Relaxed structures from a DFT study of gaseous AgCl(N2); name: chloro(dinitrogen)silver

They can include metastable forms and fragments. An ion may have rearranged or come apart. Learned potentials proposed many of the starting structures.

The neutral form of AgCl(N2) (1 Ag, 1 Cl and 2 N atoms, singlet), relaxed in ωB97X-D3(BJ):
4
pbc="F F F"
Ag -0.623 0.216 0.413
Cl -2.415 0.887 1.631
N 1.084 -0.398 -0.732
N 1.954 -0.705 -1.313

The cation of AgCl(N2) (1 Ag, 1 Cl and 2 N atoms, charge +1, doublet), relaxed in ωB97X-D3(BJ):
4
pbc="F F F"
Ag -0.029 -0.19 -0.756
Cl -0.109 -0.76 -3.092
N 0.05 0.343 1.397
N 0.089 0.607 2.452

The anion of AgCl(N2) (1 Ag, 1 Cl and 2 N atoms, charge -1, doublet), relaxed in ωB97X-D3(BJ):
4
pbc="F F F"
Ag -2.366 -0.051 0.004
Cl -0.771 0.931 1.609
N 1.577 -0.91 -0.53
N 1.561 0.03 -1.083
